Cr2CSn (P63/mmc)

This crystal was derived from V2CSn (P63/mmc; itself a constructed crystal) by replacing V by Cr.

How was it computed?
We optimised the atoms and lattice with plane-wave PBEsol in our DFT code, keeping the symmetry. We then ran MS1 (VASP) on the result. For comparison we relaxed it with the hybrid HSE06 (our DFT code) and the machine-learned potential SevenNet-0.

Computing times, on virtual CPUs of a shared Intel Xeon server
Method | k-points | One run
PBEsol (our DFT code) | 13×13×3 | 76 s on 1 CPU
MS1 (VASP) | 13×13×3 | not given
r2SCAN (our DFT code) | 13×13×3 | 59 s on 1 CPU
HSE06 (our DFT code) | 11×11×3 | 52 s on 12 CPUs
SevenNet-0 | n/a | under 1 s on 1 CPU
PBEsol+DMFT (w2dynamics) | 18×18×4 | not given
One run is the wall time to compute the 8-atom cell from scratch, at fixed geometry with those k-points, plus any analysis of its bands, orbitals and charges, which differs between methods. DMFT's k-points and times are for primitive cells, which can have fewer atoms, and one run covers its bands and all the iterations of its loop.

The formation energy's elemental references include diamond-cubic C. HSE06 tends to make a metal's bands too wide and its moments too large, so a GGA is often nearer to measurement. MS1 is a meta-GGA “made simple”, with one fitted parameter. The density of states is a broadened average over interpolated bands, and can be 20% or more from the value at the Fermi level itself. The spins were started parallel, and another order may lie lower. A review of the runs doubts the spin moment per atom, volume per atom, density of states and formation energy from r2SCAN (our DFT code), as the run may have ended in a false, metastable or unconverged electronic or spin state.

What does the calculation predict?
Property | Method and value
Formation energy (eV/atom) | PBEsol gives −0.022, SevenNet-0 gives −0.035
Spin moment per atom (μB) | PBEsol gives 0.47, HSE06 gives 1.50, MS1 gives 0.67
Volume per atom (Å³) | PBEsol gives 12.52, SevenNet-0 gives 12.71
Bulk modulus (GPa) | PBEsol gives 167, SevenNet-0 gives 157
Density of states at E_F (states/eV per atom) | PBEsol gives 0.78, HSE06 gives 0.16, MS1 gives 0.49
Shear modulus (GPa) | PBEsol gives 67, SevenNet-0 gives 41
Debye temperature from elasticity (K) | PBEsol gives 422, SevenNet-0 gives 333
Highest phonon at Γ (cm⁻¹) | PBEsol gives 675, SevenNet-0 gives 573

It has no band gap in PBEsol, and the states at the Fermi level are mainly Cr d. It has none in HSE06 either. Dynamical mean-field theory (PBEsol+DMFT in w2dynamics; U = 4.5 eV and J = 0.7 eV on Cr d) describes the paramagnet at 600 K. Such results depend on U and J. The paramagnet is a metal whose quasiparticles are damped, so its mass enhancement is rough. It has a mass enhancement of 1.6 and no large unscreened d moment.

What is known of its stability?
At 0 K, PBEsol finds no imaginary vibration at the zone centre, though SevenNet-0 finds it unstable, with imaginary vibration in a supercell of 32 atoms (down to 48i cm⁻¹).

Where are the atoms?
Hexagonal, P63/mmc (No. 194), with a = 3.056 Å, c = 12.387 Å
C 2a (0, 0, 0)
Cr 4f (2/3, 1/3, 0.0743)
Sn 2c (1/3, 2/3, 1/4)